Relaxed structures: Fm-3m Al(100) on P21/c BaO2H2(001)

20 cells of Al(100) on 3 of BaO2H2(001), with [010] along [010]; the film is strained by +1.0% and −2.1% in the plane and +0.8% along its normal. The learned potential PET-MAD placed the film on the substrate, for up to three pairs of terminations. DFT then relaxed up to 6 Å on each side of the interface, with the rest of the substrate held and the rest of the film rigid, and the same atoms of each slab alone.

The interface (Al120Ba48H96O96), relaxed in r2SCAN+rVV10:
360
Lattice="0 7.7902 0 -20.0948 0 0 0 0 43.2" pbc="T T F"
Ba -19.799 3.865 6.525
Ba -13.1 3.865 6.525
Ba -6.402 3.865 6.525
H -16.469 4.012 6.695
H -9.771 4.012 6.695
H -3.072 4.012 6.695
O -17.264 3.449 6.791
O -10.565 3.449 6.791
O -3.867 3.449 6.791
H -17.683 5.718 6.787
H -10.984 5.718 6.787
H -4.286 5.718 6.787
O -15.012 5.296 6.982
O -8.314 5.296 6.982
O -1.615 5.296 6.982
O -14.103 1.445 7.083
O -7.405 1.445 7.083
O -0.707 1.445 7.083
Ba -16.662 0.975 7.155
Ba -9.963 0.975 7.155
Ba -3.265 0.975 7.155
O -18.28 6.317 7.254
O -11.582 6.317 7.254
O -4.884 6.317 7.254
H -19.958 1.226 7.511
H -13.259 1.226 7.511
H -6.561 1.226 7.511
H -15.594 5.841 7.532
H -8.896 5.841 7.532
H -2.198 5.841 7.532
H -17.079 6.612 8.432
H -10.381 6.612 8.432
H -3.683 6.612 8.432
H -14.809 2.004 8.855
H -8.11 2.004 8.855
H -1.412 2.004 8.855
O -18.601 1.167 9.004
O -11.903 1.167 9.004
O -5.205 1.167 9.004
O -16.253 6.791 8.951
Ba -13.538 6.752 9.023
O -9.555 6.791 8.951
Ba -6.839 6.752 9.023
O -2.856 6.791 8.951
Ba -0.141 6.752 9.023
H -19.006 2.044 9.103
H -12.308 2.044 9.103
H -5.61 2.044 9.103
H -13.976 3.701 9.165
H -7.277 3.701 9.165
H -0.579 3.701 9.165
O -19.741 3.96 9.19
O -13.042 3.96 9.19
O -6.344 3.96 9.19
O -15.455 2.253 9.538
O -8.757 2.253 9.538
O -2.059 2.253 9.538
Ba -17.137 4.277 9.691
Ba -10.438 4.277 9.691
Ba -3.74 4.277 9.691
Ba -16.859 0.403 11.073
Ba -10.16 0.403 11.073
Ba -3.462 0.403 11.073
O -18.592 6.209 11.229
O -11.893 6.209 11.229
O -5.195 6.209 11.229
O -14.249 0.046 11.585
O -7.55 0.046 11.585
O -0.852 0.046 11.585
H -15.006 6.041 11.579
H -8.307 6.041 11.579
H -1.609 6.041 11.579
H -20.036 7.479 11.608
H -13.338 7.479 11.608
H -6.64 7.479 11.608
Ba -13.762 2.765 11.721
Ba -7.064 2.765 11.721
Ba -0.365 2.765 11.721
O -15.385 5.148 11.707
O -8.687 5.148 11.707
O -1.989 5.148 11.707
H -19.188 5.743 11.842
H -12.49 5.743 11.842
H -5.791 5.743 11.842
O -17.792 2.829 11.928
O -11.094 2.829 11.928
O -4.396 2.829 11.928
H -16.978 2.742 12.482
H -10.279 2.742 12.482
H -3.581 2.742 12.482
H -14.093 5.048 12.906
H -7.395 5.048 12.906
H -0.696 5.048 12.906
H -18.581 2.047 13.547
H -11.883 2.047 13.547
H -5.184 2.047 13.547
O -19.976 4.962 13.461
O -13.278 4.962 13.461
O -6.58 4.962 13.461
O -15.685 2.642 13.682
O -8.987 2.642 13.682
O -2.289 2.642 13.682
Ba -17.308 5.025 13.668
Ba -10.61 5.025 13.668
Ba -3.912 5.025 13.668
H -17.733 0.311 13.781
H -11.034 0.311 13.781
H -4.336 0.311 13.781
H -16.065 1.75 13.81
H -9.366 1.75 13.81
H -2.668 1.75 13.81
O -16.822 7.744 13.804
O -10.123 7.744 13.804
O -3.425 7.744 13.804
O -19.187 1.574 14.149
O -12.489 1.574 14.149
O -5.791 1.574 14.149
Ba -14.218 7.395 14.371
Ba -7.519 7.395 14.371
Ba -0.821 7.395 14.371
Ba -13.907 3.5 15.641
Ba -7.209 3.5 15.641
Ba -0.511 3.5 15.641
O -15.636 5.469 15.863
O -8.938 5.469 15.863
O -2.239 5.469 15.863
O -18.001 3.849 16.208
O -11.303 3.849 16.208
O -4.605 3.849 16.208
H -17.09 4.206 16.231
H -10.392 4.206 16.231
H -3.694 4.206 16.231
H -18.758 5.645 16.202
H -12.06 5.645 16.202
H -5.362 5.645 16.202
Ba -17.515 1.13 16.344
Ba -10.816 1.13 16.344
Ba -4.118 1.13 16.344
O -19.138 6.537 16.329
O -12.439 6.537 16.329
O -5.741 6.537 16.329
H -16.242 5.943 16.464
H -9.544 5.943 16.464
H -2.846 5.943 16.464
O -14.847 1.067 16.551
O -8.148 1.067 16.551
O -1.45 1.067 16.551
H -14.032 1.153 17.105
H -7.334 1.153 17.105
H -0.635 1.153 17.105
H -17.846 6.637 17.529
H -11.147 6.637 17.529
H -4.449 6.637 17.529
O -17.031 6.724 18.083
O -10.332 6.724 18.083
O -3.634 6.724 18.083
H -15.635 1.848 18.17
H -8.937 1.848 18.17
H -2.239 1.848 18.17
O -19.438 1.253 18.305
O -12.74 1.253 18.305
O -6.041 1.253 18.305
Ba -14.363 6.66 18.29
Ba -7.665 6.66 18.29
Ba -0.966 6.66 18.29
H -19.817 2.146 18.432
H -13.119 2.146 18.432
H -6.421 2.146 18.432
H -14.787 3.584 18.403
H -8.089 3.584 18.403
H -1.39 3.584 18.403
O -13.876 3.941 18.427
O -7.178 3.941 18.427
O -0.48 3.941 18.427
O -9.542 2.352 18.745
O -2.836 2.433 18.667
O -16.249 2.297 18.784
Ba -4.549 4.348 18.942
Ba -17.985 4.211 19.015
Ba -11.25 4.263 19
H -0.571 0.865 19.896
Ba -17.555 0.269 20.297
Ba -10.938 0.389 20.287
Ba -4.25 0.556 20.268
O -1.283 0.557 20.485
O -5.763 6.018 20.523
O -12.764 6.128 20.478
H -7.55 0.432 20.713
O -8.342 7.669 20.667
O -16.349 5.222 20.789
O -2.306 5.674 20.815
H -0.271 5.783 20.809
O -19.398 5.865 20.831
H -2.107 6.62 20.77
H -14.042 7.62 20.785
O -14.872 0.331 20.882
O -9.62 5.199 20.887
H -9.091 6.014 20.881
Ba -14.539 3.05 20.998
Ba -1.353 3.234 20.979
H -6.509 6.386 21.015
Ba -7.638 3.462 21.213
H -13.33 5.851 21.211
O -4.252 3.18 21.31
H -15.612 5.634 21.258
O -18.811 2.606 21.353
O -11.944 2.748 21.422
H -11.059 2.601 21.842
O -6.344 1.172 22.048
H -18.183 2.289 22.023
H -3.944 2.753 22.121
H -5.672 1.631 22.564
O -3.205 0.085 22.794
O -9.558 2.597 22.756
O -14.106 5.25 22.838
Ba -4.286 5.43 22.84
O -16.307 2.456 22.923
Ba -17.943 4.731 22.912
Ba -11.309 4.94 22.919
O -10.769 7.404 22.889
Ba -0.544 7.63 22.895
O -17.766 7.411 22.969
H -12.439 2.01 23.08
O -6.96 5.267 23.091
Ba -8.216 7.696 23.3
H -11.336 0.221 23.384
O -2.185 3.562 23.449
Ba -15.031 7.73 23.42
H -17.803 0.377 23.572
H -3.558 0.502 23.591
H -9.746 2.427 23.689
H -14.331 4.772 23.65
O -12.833 1.58 23.871
H -16.196 2.578 23.879
H -7.201 4.884 23.948
H -1.067 4.655 23.999
H -2.672 3.073 24.129
H -0.796 2.604 24.154
O -0.332 5.295 24.245
O -0.162 1.937 24.506
Al -12.454 1.742 25.61
Al -0.254 5.535 26.041
Al -0.214 1.727 26.273
Al -8.301 1.719 26.546
Al -4.276 1.703 26.498
Al -14.311 3.618 26.544
Al -10.411 3.561 26.491
Al -6.298 3.67 26.504
Al -16.222 5.637 26.531
Al -12.351 5.622 26.533
Al -8.394 5.599 26.52
Al -18.321 7.459 26.519
Al -6.307 7.538 26.53
Al -2.284 7.511 26.537
Al -10.41 7.651 26.507
Al -16.348 1.677 26.566
Al -18.227 3.723 26.609
Al -2.355 3.695 26.631
Al -4.306 5.617 26.582
Al -14.241 7.628 26.708
Al -0.249 3.686 28.392
Al -0.255 7.52 28.429
Al -18.381 1.69 28.486
Al -10.314 1.717 28.549
Al -6.293 1.71 28.532
Al -2.227 1.697 28.498
Al -12.316 3.617 28.507
Al -8.306 3.67 28.527
Al -18.352 5.618 28.547
Al -10.325 5.604 28.511
Al -6.305 5.607 28.544
Al -8.315 7.544 28.539
Al -4.274 7.569 28.549
Al -14.314 1.738 28.593
Al -4.292 3.645 28.571
Al -16.326 3.664 28.57
Al -14.308 5.595 28.577
Al -2.25 5.619 28.558
Al -16.343 7.553 28.576
Al -12.289 7.599 28.566
Al -0.259 1.713 30.498
Al -0.253 5.598 30.537
Al -16.343 1.712 30.578
Al -12.309 1.717 30.581
Al -8.301 1.709 30.565
Al -4.261 1.71 30.572
Al -18.356 3.643 30.559
Al -2.257 3.648 30.556
Al -14.324 3.666 30.599
Al -10.298 3.667 30.568
Al -6.296 3.654 30.571
Al -16.36 5.603 30.585
Al -12.307 5.601 30.553
Al -8.294 5.606 30.578
Al -4.264 5.605 30.57
Al -14.331 7.549 30.592
Al -10.293 7.543 30.579
Al -18.358 7.563 30.578
Al -6.287 7.555 30.569
Al -2.252 7.56 30.571
Al -18.342 1.71 32.624
Al -14.323 1.71 32.624
Al -10.304 1.71 32.624
Al -6.285 1.71 32.624
Al -2.266 1.71 32.624
Al -16.332 3.658 32.624
Al -12.313 3.658 32.624
Al -8.294 3.658 32.624
Al -4.275 3.658 32.624
Al -0.256 3.658 32.624
Al -18.342 5.605 32.624
Al -14.323 5.605 32.624
Al -10.304 5.605 32.624
Al -6.285 5.605 32.624
Al -2.266 5.605 32.624
Al -16.332 7.553 32.624
Al -12.313 7.553 32.624
Al -8.294 7.553 32.624
Al -4.275 7.553 32.624
Al -0.256 7.553 32.624
Al -16.333 1.71 34.646
Al -12.314 1.71 34.646
Al -8.295 1.71 34.646
Al -4.276 1.71 34.646
Al -0.257 1.71 34.646
Al -18.342 3.657 34.646
Al -14.323 3.657 34.646
Al -10.304 3.657 34.646
Al -6.285 3.657 34.646
Al -2.266 3.657 34.646
Al -16.333 5.605 34.646
Al -12.314 5.605 34.646
Al -8.295 5.605 34.646
Al -4.276 5.605 34.646
Al -0.257 5.605 34.646
Al -18.342 7.553 34.646
Al -14.323 7.553 34.646
Al -10.304 7.553 34.646
Al -6.285 7.553 34.646
Al -2.266 7.553 34.646
Al -18.34 1.708 36.685
Al -14.321 1.708 36.685
Al -10.302 1.708 36.685
Al -6.283 1.708 36.685
Al -2.264 1.708 36.685
Al -16.331 3.656 36.685
Al -12.312 3.656 36.685
Al -8.293 3.656 36.685
Al -4.274 3.656 36.685
Al -0.255 3.656 36.685
Al -18.34 5.604 36.685
Al -14.321 5.604 36.685
Al -10.302 5.604 36.685
Al -6.283 5.604 36.685
Al -2.264 5.604 36.685
Al -16.331 7.551 36.685
Al -12.312 7.551 36.685
Al -8.293 7.551 36.685
Al -4.274 7.551 36.685
Al -0.255 7.551 36.685

The strained slab of Fm-3m Al(100) alone (Al120), relaxed in r2SCAN+rVV10:
120
Lattice="0 7.7902 0 -20.0948 0 0 0 0 24" pbc="T T F"
Al -16.311 1.745 6.898
Al -12.292 1.745 6.897
Al -8.273 1.745 6.898
Al -4.254 1.745 6.898
Al -0.235 1.745 6.898
Al -18.321 3.693 6.898
Al -14.302 3.693 6.897
Al -10.283 3.693 6.898
Al -6.264 3.692 6.897
Al -2.245 3.693 6.898
Al -16.311 5.64 6.898
Al -12.292 5.64 6.897
Al -8.273 5.64 6.898
Al -4.254 5.64 6.898
Al -0.235 5.64 6.898
Al -18.321 7.588 6.898
Al -14.302 7.588 6.897
Al -10.282 7.588 6.898
Al -6.263 7.588 6.898
Al -2.244 7.587 6.898
Al -18.321 1.745 8.927
Al -14.302 1.745 8.927
Al -10.283 1.745 8.927
Al -6.263 1.745 8.928
Al -2.245 1.745 8.927
Al -16.311 3.693 8.927
Al -12.292 3.693 8.927
Al -8.273 3.693 8.927
Al -4.254 3.693 8.927
Al -0.235 3.692 8.927
Al -18.32 5.64 8.927
Al -14.302 5.64 8.927
Al -10.283 5.64 8.927
Al -6.264 5.64 8.927
Al -2.245 5.64 8.927
Al -16.311 7.588 8.927
Al -12.292 7.588 8.928
Al -8.273 7.588 8.927
Al -4.254 7.588 8.927
Al -0.235 7.588 8.927
Al -16.311 1.745 10.959
Al -12.293 1.745 10.959
Al -8.274 1.745 10.959
Al -4.255 1.745 10.959
Al -0.236 1.745 10.959
Al -18.321 3.692 10.959
Al -14.302 3.693 10.959
Al -10.283 3.693 10.959
Al -6.264 3.693 10.959
Al -2.245 3.692 10.959
Al -16.311 5.64 10.959
Al -12.293 5.64 10.959
Al -8.273 5.64 10.959
Al -4.255 5.64 10.959
Al -0.236 5.64 10.959
Al -18.321 7.588 10.959
Al -14.302 7.588 10.959
Al -10.283 7.588 10.959
Al -6.264 7.588 10.959
Al -2.245 7.588 10.959
Al -18.322 1.745 13.013
Al -14.303 1.745 13.013
Al -10.284 1.745 13.013
Al -6.265 1.745 13.013
Al -2.246 1.745 13.013
Al -16.312 3.693 13.013
Al -12.293 3.693 13.013
Al -8.274 3.693 13.013
Al -4.255 3.693 13.013
Al -0.236 3.693 13.013
Al -18.322 5.64 13.013
Al -14.303 5.64 13.013
Al -10.284 5.64 13.013
Al -6.265 5.64 13.013
Al -2.246 5.64 13.013
Al -16.312 7.588 13.013
Al -12.293 7.588 13.013
Al -8.274 7.588 13.013
Al -4.255 7.588 13.013
Al -0.236 7.588 13.013
Al -16.313 1.745 15.035
Al -12.294 1.745 15.035
Al -8.275 1.745 15.035
Al -4.256 1.745 15.035
Al -0.237 1.745 15.035
Al -18.322 3.692 15.035
Al -14.303 3.692 15.035
Al -10.284 3.692 15.035
Al -6.265 3.692 15.035
Al -2.246 3.692 15.035
Al -16.313 5.64 15.035
Al -12.294 5.64 15.035
Al -8.275 5.64 15.035
Al -4.256 5.64 15.035
Al -0.237 5.64 15.035
Al -18.322 7.588 15.035
Al -14.303 7.588 15.035
Al -10.284 7.588 15.035
Al -6.265 7.588 15.035
Al -2.246 7.588 15.035
Al -18.32 1.744 17.074
Al -14.301 1.744 17.074
Al -10.282 1.744 17.074
Al -6.263 1.744 17.074
Al -2.244 1.744 17.074
Al -16.311 3.691 17.074
Al -12.292 3.691 17.074
Al -8.273 3.691 17.074
Al -4.254 3.691 17.074
Al -0.235 3.691 17.074
Al -18.32 5.639 17.074
Al -14.301 5.639 17.074
Al -10.282 5.639 17.074
Al -6.263 5.639 17.074
Al -2.244 5.639 17.074
Al -16.311 7.586 17.074
Al -12.292 7.586 17.074
Al -8.273 7.586 17.074
Al -4.254 7.586 17.074
Al -0.235 7.586 17.074
